Relaxed structures from a DFT study of P on Mo's site in free-standing monolayer 2H-MoTe2

They can include metastable forms and reference structures, such as a clean host or a free molecule. Learned potentials proposed many of the starting structures, and made any amorphous part.

A slab (Mo35PTe72, charge -2, net moment 1 μB), relaxed in HSE06:
108
Lattice="21.0747 0 0 -10.5374 18.2512 0 0 0 20" pbc="T T F"
Te 8.587 17.125 8.035
Te 10.533 2.028 8.247
Te 14.057 2.021 8.237
Te -1.744 5.143 8.221
Te 8.782 5.07 8.246
Te 12.303 5.072 8.245
Te 15.824 5.078 8.247
Te -3.506 8.131 8.24
Te 3.507 8.113 8.24
Te 7.023 8.108 8.247
Te 10.543 8.118 8.245
Te 14.058 8.116 8.241
Te -5.248 11.149 8.24
Te 1.744 11.148 8.233
Te 5.247 11.134 8.225
Te -1.753 11.156 8.238
Te 8.779 11.163 8.237
Te 12.31 11.165 8.247
Te 6.957 14.149 8.16
Te -6.956 14.169 8.221
Te -0.011 14.187 8.233
Te 3.475 14.174 8.219
Te -1.758 17.231 8.24
Te 1.729 17.228 8.226
Te 5.194 17.201 8.16
Te 3.493 2.016 8.29
Te 7.014 2.022 8.271
Te 17.602 2.031 8.266
Te -0.047 2.089 8.299
Te 1.753 5.073 8.276
Te 5.258 5.063 8.271
Te 0.007 8.128 8.253
Te -3.495 14.193 8.253
Te 10.56 14.228 8.266
Te -8.753 17.166 8.299
Te -5.267 17.233 8.276
Mo 8.784 3.048 10.036
Mo 12.297 3.038 10.022
Mo 15.806 3.047 10.018
Mo -3.498 6.126 10.033
Mo 3.512 6.118 10.047
Mo 7.031 6.083 10.036
Mo 10.541 6.086 10.027
Mo 14.06 6.092 10.026
Mo -5.259 9.131 10.029
Mo -1.754 9.144 10.034
Mo 1.764 9.139 10.034
Mo 5.257 9.121 10.027
Mo 8.779 9.131 10.022
Mo 12.306 9.131 10.026
Mo -6.981 12.159 10.033
Mo -3.495 12.161 10.034
Mo -0.002 12.166 10.026
Mo 3.495 12.154 10.015
Mo 6.984 12.152 10.011
Mo 10.541 12.165 10.018
Mo 8.658 15.138 9.953
Mo -1.74 15.209 10.034
Mo 1.735 15.201 10.015
Mo 5.233 15.189 9.982
Mo -3.484 18.234 10.047
Mo -0.009 18.243 10.027
Mo 3.479 18.223 10.011
Mo 6.901 18.18 9.953
Mo 5.26 3.037 10.062
Mo 1.772 3.094 10.094
Mo -1.77 3.212 10.064
Mo 0 6.119 10.053
Mo -8.641 15.112 10.064
Mo -5.238 15.192 10.053
Mo -6.972 18.239 10.094
P 0.856 0.494 10.168
Te 8.884 17.297 11.47
Te 7.038 2.023 11.826
Te 10.547 2.026 11.81
Te 14.06 2.011 11.796
Te 17.577 1.973 11.759
Te 5.271 5.083 11.826
Te 8.79 5.075 11.82
Te 12.304 5.068 11.806
Te 15.82 5.066 11.805
Te -3.512 8.136 11.823
Te 0.007 8.148 11.828
Te 3.515 8.135 11.832
Te 7.028 8.121 11.81
Te 10.541 8.122 11.806
Te 14.055 8.115 11.812
Te -5.248 11.142 11.823
Te -1.747 11.159 11.823
Te 1.755 11.164 11.817
Te 5.255 11.152 11.808
Te 8.772 11.17 11.796
Te 12.297 11.167 11.805
Te -3.477 14.183 11.828
Te 0.008 14.189 11.817
Te 3.501 14.189 11.79
Te 6.979 14.185 11.801
Te 10.497 14.235 11.759
Te -1.735 17.227 11.832
Te 1.748 17.226 11.808
Te 5.237 17.203 11.801
Te 3.522 2.033 11.884
Te 1.766 5.124 11.852
Te -1.766 5.167 11.881
Te -6.946 14.138 11.881
Te -5.217 17.219 11.852
Te -0.043 2.23 11.964
Te -8.628 17.099 11.965

A slab (Mo35PTe72, charge +2, net moment 3 μB), relaxed in HSE06:
108
Lattice="21.0747 0 0 -10.5374 18.2512 0 0 0 20" pbc="T T F"
Te -7.013 14.147 8.143
Te 7.013 14.147 8.143
Te 10.537 14.114 8.098
Te -8.599 17.176 8.125
Te -5.206 17.215 8.119
Te 5.206 17.215 8.12
Te 8.599 17.176 8.125
Te 7.026 2.031 8.198
Te 10.537 2.03 8.177
Te 14.049 2.031 8.198
Te 3.498 2.071 8.225
Te 17.577 2.071 8.226
Te -1.744 5.114 8.201
Te 1.745 5.114 8.201
Te 5.255 5.088 8.22
Te 8.777 5.066 8.2
Te 12.298 5.066 8.2
Te 15.82 5.088 8.22
Te -3.515 8.12 8.212
Te 3.515 8.12 8.212
Te 7.024 8.1 8.191
Te 10.537 8.093 8.186
Te 14.051 8.1 8.191
Te -5.264 11.136 8.186
Te 5.264 11.136 8.187
Te 8.772 11.117 8.182
Te 12.303 11.117 8.182
Te -1.752 11.15 8.198
Te 1.752 11.15 8.198
Te -3.515 14.184 8.201
Te 0 14.19 8.184
Te 3.515 14.184 8.202
Te -1.745 17.237 8.186
Te 1.745 17.237 8.186
Te 0 8.104 8.253
Te 0 1.883 8.731
P 10.538 17.101 9.846
Mo 8.79 15.098 9.93
Mo 12.284 15.098 9.93
Mo 10.537 0.012 9.977
Mo 5.284 3.049 9.999
Mo 8.792 3.028 9.982
Mo 12.283 3.028 9.982
Mo 15.791 3.049 9.999
Mo -3.49 6.109 10.019
Mo 0 6.051 10.046
Mo 3.49 6.109 10.019
Mo 7.024 6.089 9.994
Mo 10.537 6.078 9.984
Mo 14.051 6.089 9.994
Mo -1.775 9.144 10.007
Mo 1.775 9.144 10.007
Mo 5.285 9.126 9.992
Mo 8.783 9.105 9.98
Mo 12.292 9.105 9.98
Mo 15.79 9.126 9.992
Mo 10.537 12.147 9.958
Mo -7.022 12.159 9.971
Mo -3.52 12.154 9.982
Mo 0 12.174 9.989
Mo 3.52 12.154 9.983
Mo 7.022 12.159 9.971
Mo -5.308 15.225 9.962
Mo -1.75 15.211 9.976
Mo 1.75 15.211 9.976
Mo 5.308 15.225 9.962
Mo -6.873 18.242 9.957
Mo -3.52 18.228 9.974
Mo 3.52 18.228 9.975
Mo 6.874 18.241 9.957
Mo -1.858 3.223 10.08
Mo 1.858 3.223 10.08
Te -3.528 14.198 11.745
Te 3.528 14.198 11.745
Te -8.695 17.247 11.666
Te 8.695 17.247 11.667
Te 3.557 2.023 11.798
Te 7.043 2.016 11.77
Te 10.537 2.023 11.783
Te 14.031 2.016 11.771
Te 17.518 2.023 11.798
Te 0 2.193 11.779
Te 5.277 5.082 11.787
Te 8.786 5.061 11.773
Te 12.289 5.06 11.773
Te 15.798 5.082 11.787
Te -3.531 8.145 11.8
Te 0 8.141 11.788
Te 3.531 8.145 11.8
Te 7.036 8.109 11.787
Te 10.537 8.099 11.777
Te 14.039 8.109 11.787
Te 8.783 11.136 11.757
Te 12.292 11.136 11.757
Te -5.278 11.156 11.777
Te -1.759 11.174 11.788
Te 1.759 11.174 11.788
Te 5.278 11.156 11.777
Te 10.537 14.146 11.774
Te -7.043 14.181 11.766
Te 0 14.203 11.776
Te 7.043 14.181 11.766
Te -5.225 17.209 11.806
Te -1.749 17.237 11.765
Te 1.749 17.237 11.765
Te 5.225 17.209 11.806
Te -1.778 5.168 11.902
Te 1.778 5.168 11.902

A slab (Mo35PTe72, charge +2, net moment 1 μB), relaxed in HSE06:
108
Lattice="21.0747 0 0 -10.5374 18.2512 0 0 0 20" pbc="T T F"
Te -1.762 5.161 8.148
Te 1.766 5.174 8.144
Te -5.212 17.215 8.148
Te 7.032 2.027 8.21
Te 10.536 2.034 8.198
Te 14.037 2.029 8.212
Te 3.514 2.057 8.222
Te 17.547 2.06 8.211
Te 5.266 5.091 8.216
Te 8.78 5.068 8.212
Te 12.292 5.069 8.211
Te 15.806 5.092 8.215
Te -3.522 8.145 8.201
Te 0.002 8.148 8.223
Te 7.029 8.111 8.199
Te 10.537 8.101 8.206
Te 14.046 8.11 8.199
Te 3.526 8.152 8.201
Te 8.777 11.131 8.213
Te 12.3 11.13 8.213
Te -5.27 11.153 8.205
Te -1.753 11.177 8.201
Te 1.759 11.179 8.202
Te 5.275 11.158 8.205
Te 10.541 14.125 8.167
Te -7.024 14.167 8.183
Te -3.521 14.2 8.231
Te 0.003 14.209 8.203
Te 3.528 14.205 8.232
Te 7.031 14.172 8.184
Te -1.746 17.246 8.212
Te 1.75 17.246 8.21
Te 5.221 17.223 8.157
Te -8.657 17.221 8.259
Te 8.666 17.224 8.26
Te 0.005 2.13 8.366
Mo 10.54 0.02 10
Mo 17.412 -0.002 10.004
Mo 8.787 3.033 9.999
Mo 12.283 3.036 10
Mo 5.285 3.051 9.997
Mo 15.787 3.053 9.998
Mo -1.853 3.222 9.989
Mo 1.827 3.243 9.988
Mo -3.492 6.122 9.994
Mo 0.001 6.083 9.991
Mo 3.493 6.131 9.995
Mo 7.025 6.098 9.998
Mo 10.537 6.081 9.999
Mo 14.048 6.097 9.998
Mo 5.289 9.137 9.998
Mo 8.779 9.11 9.999
Mo 12.296 9.109 9.999
Mo 15.79 9.132 9.998
Mo -1.772 9.159 9.996
Mo 1.776 9.162 9.996
Mo 10.539 12.142 10.002
Mo -7.02 12.169 10.001
Mo -3.517 12.161 9.999
Mo 0.003 12.187 9.999
Mo 3.523 12.166 10
Mo 7.025 12.173 10.001
Mo 8.786 15.09 10.006
Mo 12.297 15.086 10.006
Mo -5.311 15.231 10.002
Mo -1.748 15.22 10
Mo 1.753 15.223 10.001
Mo 5.319 15.237 10.003
P 10.543 17.048 10.016
Mo -6.858 18.227 10.002
Mo -3.522 18.234 10
Mo 3.523 18.237 10.001
Te 0.005 2.1 11.578
Te 7.029 2.029 11.788
Te 10.535 2.035 11.801
Te 14.039 2.032 11.788
Te 3.507 2.063 11.769
Te 17.554 2.067 11.783
Te 5.263 5.091 11.777
Te 8.778 5.069 11.786
Te 12.293 5.071 11.787
Te 15.809 5.093 11.778
Te -1.758 5.157 11.834
Te 1.762 5.168 11.838
Te -3.52 8.143 11.79
Te 0.001 8.143 11.766
Te 3.524 8.148 11.792
Te 7.028 8.11 11.798
Te 10.537 8.1 11.793
Te 14.047 8.109 11.798
Te 8.776 11.128 11.789
Te 12.301 11.127 11.789
Te -5.268 11.15 11.793
Te -1.752 11.173 11.794
Te 1.758 11.176 11.794
Te 5.274 11.155 11.794
Te 10.542 14.121 11.844
Te -7.02 14.163 11.822
Te -3.52 14.198 11.77
Te 0.003 14.207 11.797
Te 3.526 14.203 11.771
Te 7.028 14.168 11.824
Te -8.645 17.213 11.761
Te -1.746 17.246 11.789
Te 1.749 17.246 11.791
Te 5.218 17.224 11.849
Te 8.654 17.216 11.762
Te -5.209 17.216 11.856

A slab (Mo35PTe72, charge +1, net moment 2 μB), relaxed in HSE06:
108
Lattice="21.0747 0 0 -10.5374 18.2512 0 0 0 20" pbc="T T F"
Te 10.537 14.139 8.09
Te -8.575 17.177 8.066
Te -5.179 17.215 8.146
Te 5.179 17.215 8.146
Te 8.575 17.177 8.065
Te 7.028 2.033 8.219
Te 10.537 2.03 8.209
Te 14.046 2.033 8.219
Te -1.732 5.078 8.25
Te 1.732 5.078 8.25
Te 8.777 5.07 8.221
Te 12.298 5.07 8.221
Te -3.51 8.104 8.238
Te 3.51 8.104 8.238
Te 7.022 8.101 8.214
Te 10.537 8.097 8.203
Te 14.053 8.101 8.214
Te -5.258 11.132 8.2
Te -1.751 11.135 8.218
Te 1.751 11.135 8.218
Te 5.259 11.132 8.2
Te 8.772 11.126 8.19
Te 12.303 11.126 8.19
Te -7.003 14.155 8.163
Te -3.499 14.174 8.202
Te 0 14.178 8.205
Te 3.499 14.173 8.202
Te 7.003 14.154 8.163
Te -1.735 17.229 8.2
Te 1.735 17.229 8.2
Te 3.489 2.068 8.27
Te 17.586 2.067 8.27
Te 5.254 5.079 8.25
Te 15.821 5.079 8.25
Te 0 8.086 8.279
Te 0 1.776 8.813
P 10.537 17.232 9.777
Mo 8.804 15.143 9.912
Mo 12.27 15.143 9.912
Mo 5.288 3.041 10.027
Mo 8.788 3.037 10.004
Mo 12.287 3.036 10.004
Mo 15.787 3.04 10.027
Mo -3.491 6.098 10.048
Mo 3.491 6.098 10.048
Mo 7.028 6.09 10.016
Mo 10.537 6.083 10.004
Mo 14.047 6.09 10.016
Mo -1.772 9.133 10.03
Mo 1.772 9.133 10.03
Mo 5.279 9.126 10.01
Mo 8.787 9.115 9.993
Mo 12.288 9.115 9.993
Mo 15.795 9.126 10.01
Mo -3.514 12.153 9.996
Mo 0 12.161 10.006
Mo 3.514 12.153 9.996
Mo 7.02 12.154 9.977
Mo 10.537 12.172 9.956
Mo 14.055 12.154 9.977
Mo -5.27 15.214 9.968
Mo -1.75 15.204 9.991
Mo 1.75 15.204 9.991
Mo 5.27 15.214 9.968
Mo -6.884 18.214 9.964
Mo -3.488 18.232 9.992
Mo 0 18.249 9.996
Mo 3.489 18.232 9.992
Mo 6.883 18.214 9.964
Mo -1.824 3.19 10.137
Mo 1.825 3.189 10.137
Mo 0 6.05 10.084
Te -7.052 14.204 11.743
Te 7.052 14.204 11.743
Te -8.714 17.274 11.668
Te 8.714 17.273 11.668
Te 3.562 1.995 11.816
Te 7.051 2.01 11.794
Te 10.537 2.021 11.793
Te 14.024 2.01 11.794
Te 17.513 1.995 11.815
Te 5.282 5.075 11.809
Te 8.787 5.066 11.795
Te 12.288 5.065 11.795
Te 15.793 5.075 11.809
Te -3.533 8.139 11.82
Te 0 8.14 11.818
Te 3.533 8.139 11.82
Te 7.039 8.118 11.799
Te 10.537 8.11 11.79
Te 14.036 8.118 11.799
Te -5.279 11.161 11.788
Te -1.761 11.168 11.804
Te 1.761 11.168 11.804
Te 5.279 11.161 11.788
Te 8.79 11.157 11.761
Te 12.285 11.157 11.761
Te -3.521 14.19 11.766
Te 0 14.193 11.787
Te 3.521 14.19 11.767
Te 10.537 14.188 11.757
Te -5.21 17.201 11.8
Te -1.742 17.225 11.787
Te 1.742 17.225 11.787
Te 5.21 17.201 11.8
Te 0 2.192 11.894
Te -1.78 5.161 11.935
Te 1.78 5.161 11.934

A slab (Mo35PTe72, charge -1), relaxed in HSE06:
108
Lattice="21.0747 0 0 -10.5374 18.2512 0 0 0 20" pbc="T T F"
Te -0.063 2.241 8.016
Te -8.628 17.076 8.016
Te 3.534 2.04 8.077
Te 7.042 2.025 8.145
Te 1.771 5.119 8.102
Te 5.275 5.086 8.145
Te -1.784 5.16 8.111
Te -3.515 8.141 8.143
Te -5.245 11.137 8.143
Te -6.961 14.126 8.11
Te -5.218 17.225 8.102
Te 10.547 2.024 8.17
Te 14.052 2.008 8.196
Te 17.548 1.972 8.187
Te 8.786 5.072 8.163
Te 12.295 5.065 8.166
Te 15.808 5.068 8.17
Te 0.006 8.139 8.155
Te 3.518 8.131 8.16
Te 7.026 8.122 8.17
Te 10.533 8.115 8.166
Te 14.051 8.112 8.165
Te -1.743 11.161 8.162
Te 1.764 11.168 8.171
Te 5.262 11.162 8.18
Te 8.764 11.165 8.196
Te 12.293 11.156 8.17
Te -3.485 14.187 8.155
Te 0.017 14.195 8.171
Te 3.525 14.203 8.218
Te 7.018 14.215 8.223
Te 10.482 14.211 8.187
Te -1.737 17.232 8.16
Te 1.761 17.227 8.18
Te 5.282 17.221 8.223
Te 9.06 17.399 8.79
P 0.884 0.51 9.741
Mo 5.266 3.04 9.909
Mo 8.781 3.04 9.945
Mo 1.78 3.098 9.866
Mo -1.819 3.159 9.899
Mo -3.513 6.139 9.939
Mo 0.009 6.093 9.917
Mo 3.507 6.089 9.931
Mo 7.023 6.085 9.945
Mo 14.047 6.085 9.948
Mo -5.256 9.133 9.945
Mo -1.761 9.134 9.944
Mo 1.759 9.136 9.95
Mo 12.294 9.123 9.948
Mo -6.978 12.14 9.938
Mo -3.508 12.159 9.943
Mo -8.711 15.096 9.899
Mo -5.257 15.213 9.917
Mo -1.745 15.207 9.949
Mo -6.964 18.243 9.865
Mo -3.511 18.244 9.931
Mo 12.288 3.046 9.961
Mo 15.816 3.046 9.961
Mo 10.539 6.085 9.951
Mo 5.265 9.125 9.96
Mo 8.782 9.119 9.961
Mo 0.004 12.17 9.96
Mo 3.505 12.153 9.979
Mo 6.989 12.16 9.986
Mo 10.546 12.174 9.961
Mo 1.74 15.21 9.979
Mo 5.268 15.209 10.027
Mo -0.002 18.249 9.96
Mo 3.488 18.224 9.986
Mo 17.463 0.016 10.067
Mo 8.746 15.115 10.067
Te -0.088 2.041 11.595
Te -8.814 17.155 11.594
Te 3.493 2.016 11.676
Te 7.008 2.025 11.712
Te 10.53 2.031 11.741
Te 14.051 2.032 11.745
Te 1.749 5.05 11.709
Te -1.758 5.126 11.723
Te 5.258 5.056 11.712
Te 8.778 5.068 11.732
Te 12.295 5.075 11.741
Te 15.813 5.088 11.728
Te -3.511 8.132 11.743
Te 0.002 8.109 11.719
Te 3.506 8.1 11.734
Te 7.024 8.104 11.741
Te 10.543 8.111 11.741
Te 14.055 8.115 11.729
Te -5.25 11.144 11.743
Te -1.757 11.153 11.737
Te 8.786 11.153 11.744
Te 12.313 11.15 11.727
Te -6.977 14.166 11.723
Te -3.514 14.199 11.719
Te -5.289 17.241 11.709
Te -1.769 17.237 11.734
Te 17.573 2.074 11.761
Te 1.745 11.145 11.755
Te 5.253 11.133 11.769
Te -0.013 14.19 11.755
Te 3.489 14.182 11.773
Te 6.988 14.157 11.838
Te 10.583 14.181 11.761
Te 1.731 17.234 11.769
Te 5.217 17.225 11.838
Te 8.615 17.141 11.984

A slab (Mo35PTe72, charge -2, net moment 1 μB), relaxed in HSE06:
108
Lattice="21.0747 0 0 -10.5374 18.2512 0 0 0 20" pbc="T T F"
Te 0.042 2.232 8.036
Te 8.625 17.098 8.036
Te 17.553 2.033 8.118
Te -1.768 5.127 8.147
Te 1.765 5.168 8.122
Te 6.944 14.139 8.122
Te 5.214 17.219 8.147
Te 3.5 1.975 8.239
Te 7.014 2.012 8.208
Te 10.526 2.027 8.193
Te 14.036 2.023 8.176
Te 5.254 5.068 8.198
Te 8.769 5.069 8.197
Te 12.283 5.076 8.184
Te 15.803 5.085 8.176
Te -3.516 8.137 8.172
Te -0.008 8.15 8.176
Te 3.51 8.137 8.18
Te 7.018 8.116 8.192
Te 10.533 8.123 8.197
Te 14.045 8.122 8.193
Te 5.245 11.143 8.18
Te -5.256 11.154 8.195
Te -1.757 11.165 8.187
Te 1.744 11.161 8.181
Te 8.775 11.167 8.198
Te 12.302 11.171 8.208
Te -6.981 14.186 8.201
Te -3.503 14.19 8.215
Te -0.01 14.19 8.187
Te 3.475 14.184 8.176
Te 10.577 14.233 8.24
Te -5.238 17.204 8.201
Te -1.75 17.226 8.195
Te 1.733 17.228 8.172
Te -8.889 17.299 8.535
P 20.217 0.495 9.829
Mo 15.814 3.037 9.939
Mo -1.773 3.099 9.905
Mo 1.772 3.211 9.936
Mo -0.004 6.119 9.948
Mo 8.643 15.112 9.936
Mo 5.236 15.195 9.949
Mo 6.968 18.237 9.906
Mo 5.267 3.048 9.983
Mo 8.777 3.04 9.981
Mo 12.29 3.048 9.967
Mo -3.512 6.118 9.955
Mo 3.496 6.129 9.969
Mo 7.014 6.092 9.977
Mo 10.533 6.087 9.976
Mo 14.043 6.084 9.967
Mo -5.259 9.123 9.977
Mo -1.765 9.141 9.97
Mo 1.752 9.144 9.97
Mo 5.256 9.133 9.975
Mo 8.768 9.132 9.977
Mo 12.294 9.13 9.981
Mo -6.985 12.154 9.992
Mo -3.497 12.154 9.989
Mo 0 12.168 9.978
Mo 3.495 12.162 9.97
Mo 6.978 12.159 9.97
Mo 10.532 12.166 9.984
Mo -8.662 15.137 10.047
Mo -5.236 15.191 10.021
Mo -1.737 15.203 9.989
Mo 1.738 15.21 9.97
Mo -6.902 18.184 10.047
Mo -3.48 18.224 9.992
Mo 0.007 18.245 9.977
Mo 3.483 18.234 9.955
Te 3.473 2.034 11.737
Te 14.061 2.023 11.731
Te 17.583 2.016 11.709
Te 0.047 2.086 11.697
Te -1.755 5.073 11.727
Te 15.816 5.063 11.731
Te 10.513 14.227 11.737
Te 5.266 17.235 11.728
Te 8.755 17.168 11.697
Te 7.016 2.022 11.765
Te 10.54 2.03 11.757
Te 1.742 5.142 11.779
Te 5.249 5.08 11.755
Te 8.771 5.073 11.759
Te 12.292 5.071 11.757
Te -3.508 8.114 11.763
Te -0.009 8.127 11.75
Te 3.504 8.132 11.764
Te 7.015 8.117 11.761
Te 10.53 8.119 11.759
Te 14.05 8.108 11.757
Te -5.25 11.136 11.779
Te -1.746 11.149 11.771
Te 1.751 11.156 11.765
Te 5.247 11.15 11.764
Te 8.763 11.166 11.756
Te 12.294 11.164 11.765
Te -6.96 14.151 11.843
Te -3.478 14.176 11.784
Te 0.009 14.189 11.771
Te 3.494 14.195 11.75
Te 6.956 14.172 11.78
Te -5.198 17.204 11.842
Te -1.732 17.23 11.779
Te 1.756 17.233 11.763
Te -8.593 17.129 11.964

A slab (Mo35PTe72, charge -2, net moment 1 μB), relaxed in HSE06:
108
Lattice="21.0747 0 0 -10.5374 18.2512 0 0 0 20" pbc="T T F"
Te -0.046 2.235 8.035
Te -8.626 17.096 8.035
Te 3.519 2.033 8.116
Te 1.764 5.127 8.148
Te -1.768 5.169 8.12
Te -6.946 14.137 8.12
Te -5.216 17.218 8.148
Te 7.036 2.024 8.175
Te 10.545 2.027 8.193
Te 14.057 2.012 8.206
Te 17.574 1.974 8.241
Te 5.27 5.084 8.175
Te 8.789 5.076 8.182
Te 12.303 5.068 8.197
Te 15.818 5.067 8.197
Te -3.513 8.137 8.18
Te 3.513 8.136 8.171
Te 7.027 8.121 8.193
Te 10.539 8.122 8.197
Te 14.054 8.115 8.191
Te 0.005 8.15 8.175
Te -5.248 11.142 8.18
Te -1.747 11.16 8.18
Te 1.754 11.164 8.187
Te 5.253 11.153 8.194
Te 8.77 11.17 8.206
Te 12.296 11.167 8.198
Te -3.478 14.182 8.175
Te 0.007 14.189 8.187
Te 3.499 14.189 8.213
Te 6.976 14.184 8.2
Te 10.495 14.234 8.241
Te -1.736 17.228 8.171
Te 1.746 17.226 8.194
Te 5.234 17.203 8.2
Te 8.887 17.3 8.534
P 0.853 0.494 9.83
Mo 5.257 3.037 9.939
Mo 1.77 3.096 9.905
Mo -1.772 3.213 9.936
Mo -0.001 6.12 9.948
Mo -8.642 15.112 9.936
Mo -5.239 15.192 9.948
Mo -6.972 18.238 9.905
Mo 8.781 3.048 9.966
Mo 12.295 3.038 9.98
Mo 15.803 3.047 9.983
Mo -3.499 6.127 9.969
Mo 3.511 6.117 9.954
Mo 7.03 6.082 9.966
Mo 10.539 6.086 9.975
Mo 14.059 6.092 9.976
Mo -5.26 9.132 9.974
Mo -1.755 9.144 9.969
Mo 1.763 9.14 9.969
Mo 5.256 9.122 9.976
Mo 8.778 9.13 9.98
Mo 12.304 9.131 9.976
Mo -6.981 12.159 9.969
Mo -3.497 12.161 9.969
Mo -0.004 12.167 9.977
Mo 3.494 12.154 9.988
Mo 6.983 12.152 9.991
Mo 10.539 12.164 9.983
Mo 8.657 15.138 10.046
Mo -1.741 15.209 9.969
Mo 1.734 15.201 9.988
Mo 5.231 15.189 10.021
Mo -3.485 18.235 9.954
Mo -0.011 18.244 9.976
Mo 3.477 18.224 9.991
Mo 6.9 18.181 10.046
Te 3.49 2.016 11.709
Te 7.011 2.023 11.731
Te 17.6 2.032 11.734
Te -0.05 2.089 11.699
Te 1.752 5.073 11.725
Te 5.256 5.062 11.731
Te 0.006 8.128 11.75
Te -3.497 14.194 11.75
Te 10.559 14.227 11.734
Te -8.754 17.165 11.699
Te -5.269 17.233 11.725
Te 10.531 2.029 11.756
Te 14.055 2.022 11.765
Te -1.745 5.143 11.78
Te 8.78 5.07 11.757
Te 12.301 5.072 11.758
Te 15.823 5.079 11.755
Te -3.508 8.132 11.763
Te 3.505 8.113 11.762
Te 7.022 8.107 11.756
Te 10.542 8.119 11.758
Te 14.057 8.117 11.761
Te -5.25 11.15 11.763
Te 1.743 11.148 11.77
Te 5.247 11.135 11.777
Te -1.754 11.156 11.765
Te 8.778 11.163 11.765
Te 12.309 11.166 11.755
Te 6.956 14.15 11.841
Te -6.957 14.17 11.78
Te -0.012 14.188 11.77
Te 3.475 14.175 11.784
Te -1.76 17.232 11.762
Te 1.728 17.229 11.777
Te 5.194 17.202 11.841
Te 8.586 17.126 11.965

A slab (Mo35PTe72, charge +2, net moment 3 μB), relaxed in r2SCAN+rVV10:
108
Lattice="21.2375 0 0 -10.6187 18.3922 0 0 0 20" pbc="T T F"
Te 10.619 14.225 8.095
Te -7.069 14.258 8.141
Te 7.069 14.258 8.141
Te -8.664 17.316 8.111
Te -5.245 17.345 8.12
Te 5.245 17.345 8.12
Te 8.665 17.315 8.111
Te 7.079 2.046 8.192
Te 10.619 2.043 8.17
Te 14.159 2.046 8.192
Te 3.522 2.081 8.213
Te 17.715 2.081 8.213
Te -1.758 5.149 8.198
Te 1.758 5.149 8.197
Te 5.297 5.122 8.212
Te 8.846 5.104 8.192
Te 12.392 5.104 8.192
Te 15.94 5.122 8.212
Te -3.542 8.177 8.207
Te 0 8.166 8.243
Te 3.542 8.177 8.207
Te 7.078 8.161 8.185
Te 10.619 8.154 8.179
Te 14.159 8.161 8.186
Te -5.307 11.221 8.181
Te -1.766 11.233 8.192
Te 1.766 11.233 8.192
Te 5.307 11.221 8.181
Te 8.841 11.201 8.175
Te 12.396 11.201 8.175
Te -3.539 14.289 8.193
Te 0 14.296 8.177
Te 3.539 14.289 8.193
Te -1.758 17.367 8.179
Te 1.758 17.367 8.179
Te 0 1.907 8.707
P 10.619 17.245 9.844
Mo 8.862 15.228 9.931
Mo 12.375 15.228 9.931
Mo 10.619 0.011 9.977
Mo 5.316 3.068 9.999
Mo 8.86 3.051 9.982
Mo 12.377 3.051 9.982
Mo 15.921 3.068 9.999
Mo -3.521 6.147 10.019
Mo 0 6.101 10.046
Mo 3.522 6.147 10.019
Mo 7.079 6.132 9.994
Mo 10.619 6.125 9.985
Mo 14.159 6.132 9.994
Mo -1.786 9.21 10.008
Mo 1.786 9.21 10.007
Mo 5.326 9.194 9.993
Mo 8.852 9.173 9.982
Mo 12.386 9.173 9.982
Mo 15.912 9.194 9.993
Mo -3.547 12.246 9.984
Mo 3.547 12.246 9.984
Mo 10.619 12.239 9.959
Mo 0 12.265 9.99
Mo 7.08 12.251 9.972
Mo 14.157 12.251 9.972
Mo -5.342 15.336 9.963
Mo -1.762 15.325 9.977
Mo 1.763 15.325 9.977
Mo 5.342 15.336 9.963
Mo -6.936 18.385 9.958
Mo -3.543 18.369 9.975
Mo 3.544 18.369 9.975
Mo 6.936 18.385 9.958
Mo 1.871 3.233 10.078
Mo 19.367 3.233 10.078
Te -8.761 17.387 11.68
Te 8.761 17.387 11.68
Te 3.58 2.034 11.809
Te 7.095 2.032 11.777
Te 10.619 2.037 11.791
Te 14.142 2.031 11.777
Te 17.658 2.034 11.809
Te 0 2.221 11.796
Te 5.319 5.116 11.796
Te 8.854 5.098 11.782
Te 12.384 5.098 11.782
Te 15.918 5.116 11.796
Te -3.558 8.201 11.806
Te 0 8.202 11.798
Te 3.558 8.201 11.806
Te 7.09 8.169 11.794
Te 10.619 8.16 11.787
Te 14.147 8.169 11.794
Te -5.32 11.24 11.785
Te 5.321 11.24 11.785
Te 8.852 11.22 11.767
Te 12.385 11.22 11.767
Te -1.773 11.256 11.796
Te 1.773 11.256 11.796
Te -7.099 14.292 11.771
Te -3.552 14.303 11.756
Te 0 14.309 11.785
Te 3.552 14.303 11.756
Te 7.099 14.292 11.771
Te 10.619 14.258 11.781
Te -5.263 17.339 11.807
Te 5.263 17.339 11.807
Te -1.761 17.367 11.773
Te 1.762 17.367 11.773
Te -1.791 5.202 11.905
Te 1.791 5.202 11.905
